Relaxed structures from a DFT study of Ga on Si's site at the Si core of the basal 30° Shockley partial in SiC (P63mc)

They can include metastable forms and reference structures, such as a clean host or a free molecule. Learned potentials proposed many of the starting structures, and made any amorphous part.

The defect in the dipole's cell (C448GaSi447, net moment 1 μB), relaxed in r2SCAN:
896
Lattice="19.1785 -20.1684 -0.681 18.2296 20.1684 0.7312 0 0 12.3107" pbc="T T T"
C 20.707 -0.311 0.016
Si 11.869 0.265 0.048
Si 17.145 0.311 0.035
Si 20.817 -2.2 0.138
C 15.395 -0.33 0.09
C 17.272 -17.958 0.185
Si 20.836 -17.333 0.19
C 20.888 -15.443 0.245
C 20.896 -5.354 0.244
Si 19.105 -4.729 0.231
C 19.052 -2.834 0.162
C 24.441 -2.796 0.195
Si 15.491 -2.219 0.195
Si 26.225 -2.145 0.222
C 15.554 -15.434 0.28
Si 19.114 -14.809 0.255
C 19.142 -12.914 0.288
C 24.502 -12.928 0.312
Si 15.586 -12.288 0.322
Si 20.926 -12.291 0.289
C 15.593 -10.403 0.324
C 20.932 -10.399 0.302
Si 17.37 -9.772 0.301
Si 22.714 -9.765 0.323
C 17.362 -7.879 0.285
C 22.706 -7.864 0.317
Si 15.583 -7.261 0.299
Si 20.918 -7.245 0.285
C 15.562 -5.375 0.273
Si 13.782 -4.756 0.312
Si 24.475 -4.697 0.283
C 13.742 -2.863 0.277
Si 10.25 -2.318 0.337
C 13.807 -12.902 0.361
C 10.258 -10.389 0.427
C 26.288 -10.405 0.384
Si 12.037 -9.773 0.375
Si 28.071 -9.771 0.45
C 12.034 -7.891 0.356
Si 10.253 -7.285 0.417
Si 26.285 -7.215 0.393
C 10.25 -5.413 0.421
C 26.281 -5.303 0.361
C 28.067 -7.859 0.475
Si 8.479 -4.785 0.495
Si 29.896 -4.706 0.537
C 8.487 -2.906 0.534
C 31.674 -5.354 0.592
C 29.942 -2.813 0.59
Si 4.998 -2.222 0.648
Si 8.667 0.247 0.591
C 3.22 -2.845 0.663
Si 31.755 -2.193 0.679
C 5.074 -0.328 0.746
C 31.892 -0.297 0.813
Si 3.326 0.312 0.773
Si 35.425 0.32 0.829
Si 30.156 0.348 0.891
C 3.426 2.202 0.87
Si 7.051 2.786 0.936
C 8.848 2.114 0.988
C 30.207 2.245 1.015
Si 33.742 2.845 0.953
C 7.091 4.684 0.994
Si 5.304 5.337 0.962
Si 7.112 7.859 1.039
Si 10.699 5.296 1.122
Si 32.019 5.376 1.065
C 10.691 7.21 1.123
Si 28.485 2.973 1.153
C 28.493 4.833 1.155
Si 26.711 5.424 1.246
C 26.709 7.301 1.233
Si 12.473 7.851 1.205
Si 28.489 7.907 1.171
C 12.465 9.752 1.215
Si 24.927 10.4 1.228
C 24.929 12.281 1.223
Si 12.473 12.92 1.246
C 24.994 2.255 1.329
C 12.498 4.683 1.259
C 23.18 4.755 1.327
Si 16.078 5.349 1.329
Si 21.403 5.373 1.346
C 16.053 7.245 1.284
C 21.383 7.265 1.311
Si 17.828 7.876 1.305
Si 23.153 7.899 1.286
C 17.819 9.765 1.292
C 23.149 9.778 1.266
Si 14.249 10.388 1.261
Si 19.597 10.399 1.292
C 14.254 12.289 1.28
C 19.604 12.292 1.298
Si 17.828 12.914 1.306
Si 23.159 12.909 1.269
C 17.853 14.804 1.336
C 23.174 14.792 1.299
Si 16.081 15.437 1.334
Si 21.41 15.431 1.335
C 14.341 2.189 1.425
C 19.706 2.215 1.434
Si 12.525 2.785 1.355
Si 17.918 2.837 1.431
Si 23.221 2.866 1.381
C 17.866 4.726 1.361
C 16.133 17.333 1.394
Si 17.923 17.963 1.412
C 23.337 -0.298 1.532
Si 19.806 0.32 1.541
Si 25.07 0.355 1.481
C 18.005 19.858 1.49
C 18.058 -0.322 1.579
Si 14.453 0.298 1.603
C 19.932 -17.96 1.715
Si 18.168 -17.329 1.733
C 16.393 -2.847 1.734
C 21.728 -2.824 1.699
Si 18.15 -2.211 1.689
Si 23.499 -2.184 1.699
C 12.663 -0.352 1.696
C 18.216 -15.44 1.788
Si 16.448 -14.805 1.819
Si 21.793 -14.816 1.794
C 21.819 -12.917 1.826
Si 18.253 -12.29 1.832
Si 23.607 -12.295 1.849
C 18.261 -10.402 1.839
Si 20.039 -9.769 1.838
C 14.695 -7.88 1.847
C 20.031 -7.873 1.825
Si 18.248 -7.253 1.817
C 18.225 -5.365 1.782
C 23.58 -5.341 1.819
Si 16.441 -4.739 1.794
Si 21.781 -4.72 1.778
C 27.205 -2.728 1.83
Si 12.829 -2.234 1.808
C 16.472 -12.913 1.851
Si 12.925 -12.274 1.911
C 12.929 -10.396 1.905
C 23.61 -10.398 1.868
Si 14.703 -9.771 1.866
Si 25.394 -9.762 1.913
C 25.387 -7.851 1.92
Si 12.914 -7.266 1.883
Si 23.597 -7.234 1.861
C 12.895 -5.379 1.868
Si 11.114 -4.758 1.944
Si 27.19 -4.659 1.909
Si 9.365 -9.773 1.974
C 9.363 -7.897 1.962
Si 7.59 -7.276 2.022
Si 28.966 -7.227 2.032
C 7.598 -5.4 2.045
C 28.976 -5.322 2.048
C 11.067 -2.832 1.951
Si 5.838 -4.75 2.104
Si 7.665 -2.259 2.116
Si 29.06 -2.171 2.133
Si 32.581 -4.724 2.155
C 5.876 -2.856 2.162
C 32.632 -2.826 2.219
Si 2.348 -2.209 2.212
C 7.827 -0.368 2.194
Si 34.432 -2.202 2.259
C 2.421 -0.314 2.29
Si 0.668 0.318 2.311
Si 6.026 0.287 2.275
C 29.338 -0.337 2.395
C 34.524 -0.307 2.356
Si 32.766 0.328 2.387
C 6.126 2.174 2.442
Si 4.345 2.819 2.426
C 32.848 2.219 2.487
C 4.395 4.712 2.485
Ga 27.625 0.53 2.553
Si 9.782 2.726 2.619
Si 31.095 2.863 2.557
C 9.792 4.644 2.625
C 31.126 4.752 2.609
Si 8.002 5.308 2.558
C 8.008 7.22 2.583
C 27.607 2.456 2.699
Si 29.371 5.422 2.691
C 29.378 7.299 2.702
Si 9.793 7.848 2.652
C 9.788 9.753 2.678
Si 11.57 10.39 2.744
Si 25.846 2.939 2.834
C 25.816 4.81 2.804
Si 13.396 5.328 2.8
Si 24.048 5.407 2.85
C 13.376 7.23 2.76
C 24.039 7.289 2.823
Si 15.155 7.865 2.811
Si 20.493 7.885 2.848
Si 25.817 7.906 2.779
C 15.145 9.758 2.806
C 20.486 9.771 2.83
C 25.815 9.78 2.759
Si 16.926 10.394 2.828
Si 22.262 10.403 2.81
C 11.57 12.298 2.77
C 16.932 12.29 2.841
C 22.268 12.291 2.811
Si 15.153 12.914 2.828
Si 20.496 12.915 2.838
C 11.608 2.135 2.897
C 22.353 2.229 2.939
C 15.192 4.713 2.869
C 20.527 4.736 2.898
Si 18.745 5.361 2.893
C 18.721 7.255 2.851
C 15.178 14.807 2.858
C 20.517 14.801 2.868
Si 18.749 15.435 2.885
C 18.796 17.329 2.941
C 25.943 -0.3 3.033
C 17.038 2.205 2.98
Si 15.24 2.823 2.953
Si 20.576 2.847 2.959
C 15.404 -0.335 3.134
C 20.695 -0.314 3.099
Si 17.15 0.31 3.093
Si 22.441 0.333 3.057
C 19.048 -2.835 3.242
Si 20.812 -2.201 3.218
C 17.271 -17.957 3.262
Si 20.837 -17.334 3.266
C 20.889 -15.443 3.322
Si 19.115 -14.81 3.332
C 15.563 -5.376 3.347
C 20.895 -5.356 3.324
Si 19.104 -4.73 3.31
C 13.743 -2.867 3.334
C 24.429 -2.811 3.272
Si 15.492 -2.223 3.26
Si 26.21 -2.134 3.292
Si 11.793 0.254 3.296
C 15.554 -15.434 3.357
C 13.807 -12.902 3.439
C 19.142 -12.914 3.365
C 24.5 -12.925 3.39
Si 15.586 -12.288 3.398
Si 20.926 -12.291 3.366
C 15.593 -10.403 3.398
C 20.932 -10.4 3.379
Si 17.37 -9.772 3.378
Si 22.714 -9.766 3.401
C 12.034 -7.891 3.433
C 17.363 -7.88 3.361
C 22.705 -7.865 3.396
Si 15.584 -7.261 3.376
Si 20.918 -7.246 3.363
C 26.279 -5.306 3.437
Si 13.783 -4.758 3.385
Si 24.47 -4.702 3.36
C 10.257 -10.387 3.505
C 26.288 -10.406 3.461
Si 12.038 -9.773 3.451
Si 28.071 -9.771 3.527
Si 10.253 -7.286 3.485
Si 26.284 -7.216 3.469
C 10.248 -5.415 3.492
C 28.067 -7.859 3.553
Si 8.477 -4.79 3.584
Si 29.893 -4.706 3.624
C 8.475 -2.917 3.645
Si 10.229 -2.317 3.598
C 31.673 -5.354 3.671
C 3.221 -2.844 3.734
C 29.936 -2.813 3.69
Si 5 -2.222 3.717
Si 31.747 -2.19 3.766
C 5.083 -0.327 3.79
Si 3.33 0.311 3.83
Si 8.594 0.262 3.84
C 31.867 -0.295 3.921
Si 35.425 0.321 3.907
C 3.429 2.201 3.944
Si 30.11 0.35 3.972
Si 7.037 2.802 4.021
Si 33.741 2.846 4.03
Si 5.3 5.342 4.04
C 8.813 2.138 4.085
C 30.203 2.241 4.096
C 7.083 4.694 4.074
Si 32.019 5.376 4.142
Si 7.112 7.858 4.117
C 10.219 -0.507 4.16
Si 28.474 2.948 4.22
C 28.49 4.82 4.25
Si 10.701 5.296 4.196
C 10.691 7.21 4.199
C 12.504 4.687 4.33
Si 26.711 5.422 4.321
C 26.71 7.301 4.312
Si 12.474 7.851 4.283
Si 28.488 7.909 4.251
C 12.465 9.751 4.293
C 23.149 9.779 4.345
Si 14.249 10.388 4.338
Si 24.927 10.402 4.305
C 24.929 12.283 4.3
Si 12.473 12.92 4.323
Si 23.159 12.909 4.345
C 24.992 2.26 4.398
Si 12.538 2.795 4.426
C 17.864 4.724 4.44
C 23.179 4.756 4.404
Si 16.076 5.347 4.408
Si 21.403 5.374 4.424
C 16.052 7.244 4.362
C 21.383 7.266 4.389
Si 17.828 7.875 4.383
Si 23.152 7.9 4.364
C 17.818 9.765 4.37
Si 19.597 10.399 4.37
C 14.254 12.289 4.357
C 19.604 12.292 4.377
Si 17.828 12.914 4.384
C 17.853 14.804 4.414
C 23.174 14.792 4.372
Si 16.082 15.437 4.412
Si 21.41 15.431 4.41
Si 25.077 0.361 4.522
C 14.358 2.191 4.497
C 19.703 2.214 4.514
Si 17.915 2.835 4.51
Si 23.221 2.867 4.455
C 16.133 17.332 4.471
Si 17.923 17.963 4.49
C 23.335 -0.295 4.61
Si 19.795 0.319 4.622
C 18.005 19.858 4.568
C 18.04 -0.321 4.66
Si 14.538 0.297 4.665
C 19.935 -17.961 4.792
Si 18.169 -17.33 4.81
C 16.382 -2.843 4.813
C 21.726 -2.825 4.777
Si 18.142 -2.21 4.768
Si 23.496 -2.181 4.77
C 12.848 -0.367 4.752
C 18.217 -15.44 4.866
Si 16.448 -14.805 4.896
Si 21.79 -14.812 4.872
C 16.472 -12.912 4.929
C 21.818 -12.915 4.904
Si 18.253 -12.29 4.909
Si 23.606 -12.295 4.927
C 18.26 -10.402 4.916
C 23.61 -10.398 4.947
Si 14.709 -9.776 4.943
Si 20.039 -9.769 4.916
C 14.706 -7.893 4.924
C 20.03 -7.873 4.904
Si 18.246 -7.253 4.895
Si 23.596 -7.235 4.94
C 12.928 -5.418 4.945
C 18.222 -5.365 4.861
C 23.579 -5.343 4.9
Si 16.436 -4.738 4.873
Si 21.781 -4.72 4.856
C 27.19 -2.737 4.902
Si 12.874 -2.261 4.882
Si 12.926 -12.271 4.989
C 12.93 -10.394 4.983
Si 25.394 -9.762 4.991
C 9.365 -7.89 5.04
C 25.388 -7.851 4.998
Si 12.931 -7.286 4.961
Si 11.155 -4.837 5.018
Si 27.185 -4.662 4.984
C 11.168 -3.008 5.02
Si 9.366 -9.769 5.053
Si 7.588 -7.277 5.101
Si 28.964 -7.229 5.11
C 7.59 -5.405 5.125
C 28.971 -5.326 5.127
Si 5.829 -4.756 5.182
Si 32.583 -4.725 5.231
C 5.844 -2.87 5.241
Si 7.602 -2.251 5.198
Si 29.018 -2.153 5.212
C 32.638 -2.829 5.295
Si 2.355 -2.209 5.29
Si 34.435 -2.202 5.336
C 7.615 -0.358 5.294
C 2.439 -0.314 5.366
C 34.53 -0.307 5.432
Si 0.677 0.317 5.388
Si 5.929 0.303 5.366
C 29.158 -0.263 5.489
Si 32.777 0.331 5.459
C 6.102 2.188 5.523
Si 4.334 2.831 5.506
C 32.849 2.221 5.564
Si 31.096 2.863 5.629
C 4.389 4.72 5.563
Si 8.003 5.309 5.635
Si 9.8 2.739 5.687
C 9.798 4.652 5.702
C 31.128 4.753 5.686
C 8.009 7.22 5.662
Si 9.794 7.847 5.73
C 27.591 2.376 5.773
Si 29.375 5.429 5.764
C 13.375 7.228 5.839
C 29.38 7.303 5.779
C 9.788 9.753 5.756
C 25.816 9.781 5.837
Si 11.57 10.39 5.822
C 11.569 12.298 5.847
C 10.245 -0.516 5.899
Si 25.836 2.929 5.902
C 25.822 4.799 5.881
Si 13.394 5.325 5.881
Si 24.051 5.402 5.926
C 18.722 7.255 5.929
C 24.042 7.286 5.9
Si 15.154 7.864 5.889
Si 20.494 7.885 5.926
Si 25.818 7.907 5.856
C 15.144 9.757 5.884
C 20.487 9.771 5.908
Si 16.926 10.393 5.906
Si 22.263 10.404 5.888
C 16.932 12.29 5.918
C 22.269 12.293 5.888
Si 15.153 12.914 5.906
Si 20.496 12.915 5.916
C 15.179 14.805 5.936
C 20.519 14.802 5.945
C 11.639 2.154 5.957
C 22.358 2.229 6.017
Si 15.236 2.822 6.034
Si 20.578 2.847 6.037
C 15.19 4.712 5.95
C 20.528 4.736 5.975
Si 18.746 5.36 5.97
Si 18.751 15.436 5.962
C 18.799 17.331 6.018
C 25.941 -0.285 6.064
Si 22.446 0.334 6.13
Si 27.586 0.555 6.13
C 17.036 2.206 6.062
C 15.396 -0.33 6.246
C 20.699 -0.313 6.178
Si 11.869 0.265 6.203
Si 17.146 0.311 6.192
C 17.272 -17.957 6.339
Si 20.836 -17.333 6.346
C 19.049 -2.835 6.319
C 24.428 -2.803 6.347
Si 20.813 -2.201 6.295
C 15.554 -15.434 6.435
C 20.888 -15.443 6.4
Si 19.114 -14.809 6.41
C 19.142 -12.914 6.443
Si 20.926 -12.291 6.445
C 17.362 -7.879 6.441
Si 20.918 -7.246 6.441
C 15.563 -5.375 6.429
C 20.895 -5.356 6.402
Si 19.104 -4.73 6.388
Si 24.471 -4.7 6.437
C 13.742 -2.863 6.432
Si 15.492 -2.219 6.351
Si 26.205 -2.139 6.358
C 13.807 -12.903 6.517
C 24.502 -12.928 6.468
Si 15.586 -12.288 6.477
C 15.593 -10.403 6.479
C 20.932 -10.399 6.457
C 26.288 -10.406 6.539
Si 12.037 -9.773 6.53
Si 17.37 -9.772 6.457
Si 22.714 -9.765 6.479
C 12.034 -7.891 6.511
C 22.705 -7.864 6.475
Si 15.583 -7.261 6.455
Si 26.284 -7.215 6.548
C 26.279 -5.303 6.517
Si 13.782 -4.756 6.468
Si 10.25 -2.318 6.492
C 10.257 -10.388 6.583
Si 28.071 -9.771 6.605
C 28.066 -7.859 6.631
Si 10.253 -7.285 6.572
C 10.25 -5.413 6.577
C 31.673 -5.352 6.747
Si 8.479 -4.785 6.651
Si 29.894 -4.701 6.693
C 8.487 -2.906 6.69
C 29.938 -2.802 6.75
Si 8.667 0.247 6.746
C 3.22 -2.845 6.818
Si 4.998 -2.222 6.803
Si 31.753 -2.193 6.835
C 5.074 -0.328 6.901
Si 3.326 0.312 6.929
C 31.881 -0.298 6.978
Si 30.143 0.345 7.043
Si 35.425 0.321 6.984
C 3.426 2.202 7.025
C 8.848 2.114 7.144
Si 7.051 2.786 7.091
Si 33.742 2.846 7.107
C 7.091 4.684 7.15
Si 5.304 5.337 7.117
C 30.203 2.243 7.17
Si 32.02 5.375 7.219
Si 7.112 7.859 7.195
Si 28.482 2.973 7.29
C 28.492 4.829 7.317
Si 10.699 5.295 7.277
C 10.691 7.21 7.278
Si 28.489 7.908 7.328
C 12.498 4.683 7.414
Si 26.711 5.422 7.397
C 16.053 7.245 7.44
C 26.709 7.299 7.388
Si 12.473 7.851 7.361
Si 23.154 7.897 7.442
C 12.465 9.752 7.37
C 17.819 9.765 7.448
C 23.15 9.777 7.422
Si 14.249 10.388 7.416
Si 19.597 10.399 7.448
Si 24.927 10.4 7.384
C 14.253 12.29 7.435
C 24.929 12.281 7.378
Si 12.472 12.921 7.4
Si 23.159 12.909 7.425
C 24.999 2.253 7.479
Si 12.525 2.785 7.511
Si 23.224 2.865 7.534
C 17.866 4.726 7.517
C 23.183 4.753 7.482
Si 16.078 5.349 7.485
Si 21.405 5.373 7.502
C 21.385 7.265 7.467
Si 17.829 7.876 7.461
C 19.604 12.292 7.454
Si 17.828 12.914 7.462
C 17.853 14.804 7.491
C 23.174 14.792 7.455
Si 16.082 15.437 7.489
Si 21.41 15.431 7.49
C 16.134 17.333 7.548
Si 25.074 0.354 7.608
C 14.341 2.189 7.58
C 19.706 2.215 7.591
Si 17.918 2.837 7.587
Si 17.924 17.963 7.567
C 18.005 19.858 7.644
C 18.059 -0.322 7.738
C 23.344 -0.298 7.696
Si 19.806 0.32 7.701
Si 18.15 -2.211 7.846
Si 14.453 0.298 7.758
C 19.932 -17.96 7.87
Si 18.168 -17.329 7.887
C 18.217 -15.44 7.943
Si 21.793 -14.816 7.949
C 18.225 -5.365 7.939
Si 16.441 -4.739 7.95
Si 21.781 -4.719 7.934
C 16.393 -2.846 7.891
C 21.729 -2.823 7.856
Si 23.5 -2.183 7.852
C 12.663 -0.352 7.851
Si 16.448 -14.805 7.974
C 16.472 -12.913 8.007
C 21.819 -12.917 7.981
Si 18.253 -12.29 7.987
Si 23.607 -12.295 8.004
C 18.261 -10.402 7.994
C 23.61 -10.398 8.024
Si 14.703 -9.771 8.021
Si 20.039 -9.769 7.993
C 14.695 -7.88 8.002
C 20.031 -7.873 7.982
Si 12.914 -7.266 8.039
Si 18.248 -7.253 7.973
Si 23.597 -7.232 8.018
C 12.895 -5.379 8.023
C 23.581 -5.336 7.979
C 27.206 -2.722 7.976
Si 12.829 -2.234 7.964
Si 12.925 -12.274 8.067
C 12.928 -10.397 8.06
Si 9.364 -9.773 8.13
Si 25.394 -9.762 8.069
C 9.362 -7.897 8.117
C 25.387 -7.85 8.076
Si 11.114 -4.758 8.099
Si 27.19 -4.657 8.06
C 11.067 -2.832 8.106
Si 7.589 -7.275 8.177
Si 28.965 -7.227 8.187
C 7.598 -5.4 8.2
C 28.975 -5.32 8.202
Si 5.839 -4.75 8.259
Si 32.582 -4.724 8.309
C 5.876 -2.856 8.317
Si 7.665 -2.259 8.271
Si 29.053 -2.162 8.29
C 7.827 -0.368 8.349
C 32.634 -2.827 8.373
Si 2.349 -2.209 8.367
Si 34.434 -2.202 8.414
C 2.421 -0.314 8.444
Si 6.026 0.287 8.43
C 34.526 -0.307 8.51
Si 0.669 0.318 8.465
Si 32.769 0.329 8.542
Si 27.641 0.55 8.501
C 29.28 -0.294 8.59
C 6.126 2.174 8.598
C 32.849 2.22 8.641
Si 4.345 2.819 8.582
C 4.395 4.712 8.64
Si 31.097 2.863 8.71
Si 8.001 5.308 8.713
C 8.008 7.22 8.739
Si 9.782 2.726 8.774
C 9.792 4.645 8.78
C 31.128 4.752 8.764
Si 29.373 5.421 8.846
Si 9.793 7.848 8.807
C 9.788 9.753 8.834
C 27.624 2.37 8.859
C 13.376 7.23 8.915
C 29.378 7.297 8.858
Si 25.819 7.904 8.934
C 25.816 9.778 8.915
Si 11.57 10.39 8.899
C 11.57 12.298 8.925
Si 25.855 2.92 8.985
C 15.192 4.713 9.024
C 25.83 4.792 8.957
Si 13.396 5.328 8.955
Si 18.746 5.36 9.048
Si 24.055 5.397 9.004
C 18.722 7.255 9.007
C 24.044 7.282 8.978
Si 15.155 7.865 8.966
Si 20.494 7.884 9.003
C 15.144 9.758 8.961
C 20.486 9.77 8.985
Si 16.926 10.393 8.984
Si 22.262 10.403 8.965
C 16.932 12.29 8.996
C 22.268 12.291 8.966
Si 15.153 12.914 8.983
Si 20.496 12.914 8.993
C 15.179 14.806 9.013
C 20.517 14.801 9.023
Si 18.75 15.435 9.04
C 11.607 2.135 9.052
C 17.038 2.206 9.135
C 22.359 2.229 9.095
Si 15.24 2.823 9.108
Si 20.578 2.847 9.115
C 20.529 4.736 9.053
C 18.796 17.329 9.096
C 26.065 -0.246 9.167
Si 17.149 0.31 9.249
Si 22.454 0.336 9.216
C 15.403 -0.335 9.29
C 20.706 -0.311 9.26
C 17.272 -17.957 9.416
Si 20.837 -17.334 9.421
C 19.051 -2.834 9.399
C 24.45 -2.788 9.423
Si 15.492 -2.223 9.416
Si 20.816 -2.2 9.375
Si 26.239 -2.121 9.444
C 15.555 -15.433 9.512
C 20.889 -15.443 9.478
Si 19.115 -14.81 9.488
C 19.142 -12.914 9.521
C 24.5 -12.925 9.545
Si 20.926 -12.291 9.522
C 20.933 -10.399 9.535
Si 17.37 -9.772 9.534
C 17.362 -7.88 9.517
Si 15.583 -7.261 9.532
Si 20.918 -7.245 9.519
C 15.563 -5.376 9.503
C 20.896 -5.354 9.48
Si 13.783 -4.758 9.54
Si 19.105 -4.729 9.466
Si 24.479 -4.691 9.514
C 13.743 -2.867 9.489
Si 11.792 0.254 9.452
C 13.808 -12.902 9.594
Si 15.587 -12.288 9.553
C 15.593 -10.403 9.554
C 26.288 -10.405 9.617
Si 12.037 -9.773 9.606
Si 22.714 -9.765 9.557
C 12.034 -7.892 9.589
C 22.706 -7.863 9.552
Si 10.253 -7.286 9.641
Si 26.285 -7.214 9.624
C 10.248 -5.416 9.647
C 26.283 -5.301 9.592
C 10.257 -10.388 9.66
Si 28.071 -9.77 9.682
C 28.067 -7.858 9.707
Si 8.477 -4.79 9.739
C 31.673 -5.353 9.825
Si 29.894 -4.705 9.775
C 8.475 -2.917 9.8
C 29.939 -2.808 9.837
Si 10.229 -2.317 9.753
C 3.221 -2.844 9.889
Si 5 -2.222 9.873
Si 31.753 -2.19 9.919
C 5.083 -0.327 9.945
Si 3.33 0.311 9.986
Si 8.594 0.262 9.995
C 31.873 -0.295 10.071
Si 35.428 0.321 10.061
Si 30.125 0.353 10.129
C 3.429 2.201 10.1
C 8.813 2.138 10.24
Si 7.037 2.802 10.176
Si 33.743 2.847 10.185
C 7.083 4.694 10.229
Si 5.3 5.342 10.196
C 10.219 -0.507 10.315
C 30.213 2.241 10.254
Si 32.021 5.376 10.297
Si 7.112 7.859 10.272
Si 28.487 2.935 10.375
C 28.49 4.805 10.399
Si 10.701 5.296 10.351
C 10.691 7.21 10.355
Si 12.474 7.851 10.438
Si 28.488 7.909 10.405
C 12.465 9.752 10.448
C 12.504 4.687 10.485
Si 26.714 5.415 10.477
C 16.052 7.244 10.517
C 21.385 7.265 10.544
C 26.711 7.295 10.467
Si 17.828 7.875 10.538
Si 23.155 7.897 10.519
C 17.818 9.764 10.525
C 23.15 9.777 10.499
Si 14.249 10.388 10.494
Si 19.597 10.399 10.525
Si 24.927 10.401 10.46
C 14.254 12.289 10.513
C 19.604 12.292 10.532
C 24.929 12.282 10.455
Si 12.473 12.92 10.478
Si 17.828 12.914 10.54
Si 23.159 12.909 10.5
C 23.175 14.792 10.527
C 25.004 2.264 10.556
Si 12.538 2.795 10.582
Si 23.225 2.867 10.611
C 17.865 4.724 10.595
C 23.184 4.754 10.56
Si 16.077 5.347 10.563
Si 21.406 5.373 10.579
C 17.853 14.804 10.57
Si 16.082 15.437 10.567
Si 21.41 15.431 10.565
C 16.134 17.332 10.626
Si 17.924 17.963 10.645
Si 25.128 0.377 10.677
C 14.358 2.191 10.652
C 19.704 2.215 10.668
Si 17.916 2.835 10.665
C 18.007 19.858 10.723
C 18.041 -0.32 10.815
C 23.38 -0.289 10.764
Si 14.537 0.297 10.821
Si 19.797 0.32 10.777
C 19.935 -17.961 10.948
C 21.738 -2.819 10.932
Si 18.143 -2.209 10.923
Si 23.512 -2.176 10.927
C 12.848 -0.367 10.908
Si 18.169 -17.33 10.965
C 18.217 -15.44 11.021
Si 21.79 -14.812 11.027
C 18.222 -5.364 11.016
Si 16.436 -4.738 11.028
Si 21.785 -4.717 11.011
C 16.383 -2.843 10.969
Si 12.874 -2.261 11.038
Si 16.448 -14.805 11.052
C 16.472 -12.912 11.085
C 21.818 -12.915 11.059
Si 12.926 -12.272 11.144
Si 18.253 -12.29 11.065
Si 23.607 -12.295 11.083
C 12.93 -10.395 11.138
C 18.26 -10.402 11.072
C 23.611 -10.398 11.102
Si 14.708 -9.776 11.099
Si 20.039 -9.769 11.071
Si 25.394 -9.762 11.146
C 14.706 -7.893 11.08
C 20.029 -7.873 11.059
Si 12.931 -7.286 11.116
Si 18.246 -7.253 11.05
Si 23.598 -7.231 11.094
C 12.928 -5.418 11.1
C 23.584 -5.334 11.053
Si 27.189 -4.662 11.14
C 27.2 -2.732 11.06
Si 9.366 -9.769 11.208
C 9.365 -7.89 11.195
C 25.389 -7.849 11.153
Si 11.154 -4.838 11.173
C 11.168 -3.008 11.176
Si 7.588 -7.277 11.256
Si 28.965 -7.229 11.264
C 7.59 -5.405 11.28
C 28.973 -5.326 11.28
Si 5.829 -4.756 11.337
Si 32.584 -4.726 11.387
C 5.844 -2.87 11.396
C 32.639 -2.83 11.449
Si 7.602 -2.251 11.353
Si 2.355 -2.209 11.445
Si 29.03 -2.163 11.366
C 7.615 -0.358 11.45
Si 34.436 -2.202 11.491
C 2.439 -0.314 11.521
Si 0.677 0.317 11.543
Si 5.929 0.303 11.522
C 29.187 -0.273 11.631
C 34.535 -0.307 11.585
Si 32.785 0.331 11.611
C 6.102 2.188 11.678
C 32.853 2.222 11.718
Si 4.334 2.831 11.662
C 4.389 4.72 11.718
Si 9.8 2.739 11.842
Si 31.102 2.866 11.789
C 31.13 4.754 11.841
Si 8.003 5.309 11.79
C 8.009 7.22 11.817
C 27.6 2.369 11.934
C 9.798 4.652 11.857
Si 29.375 5.426 11.917
C 29.38 7.301 11.931
Si 9.794 7.847 11.885
C 9.788 9.753 11.911
C 25.825 4.795 12.039
Si 13.394 5.325 12.036
C 13.375 7.228 11.994
Si 15.154 7.864 12.044
Si 25.819 7.906 12.011
C 15.144 9.757 12.039
C 25.817 9.781 11.991
Si 11.57 10.39 11.977
Si 22.263 10.404 12.042
C 11.57 12.298 12.003
C 22.269 12.293 12.043
C 10.245 -0.516 12.055
C 11.638 2.154 12.112
Si 25.836 2.927 12.07
C 15.19 4.712 12.105
C 20.528 4.736 12.13
Si 18.746 5.36 12.125
Si 24.052 5.4 12.084
C 18.722 7.255 12.084
C 24.043 7.284 12.057
Si 20.494 7.885 12.08
C 20.487 9.771 12.063
Si 16.926 10.393 12.061
C 16.932 12.29 12.074
Si 15.154 12.913 12.061
Si 20.496 12.915 12.071
C 15.18 14.805 12.091
C 20.519 14.802 12.101
Si 18.751 15.436 12.117
Si 27.633 0.554 12.164
C 17.035 2.206 12.217
C 22.36 2.23 12.17
Si 15.236 2.822 12.189
Si 20.579 2.847 12.191
C 18.799 17.331 12.174
C 25.997 -0.272 12.261
Si 22.457 0.336 12.282
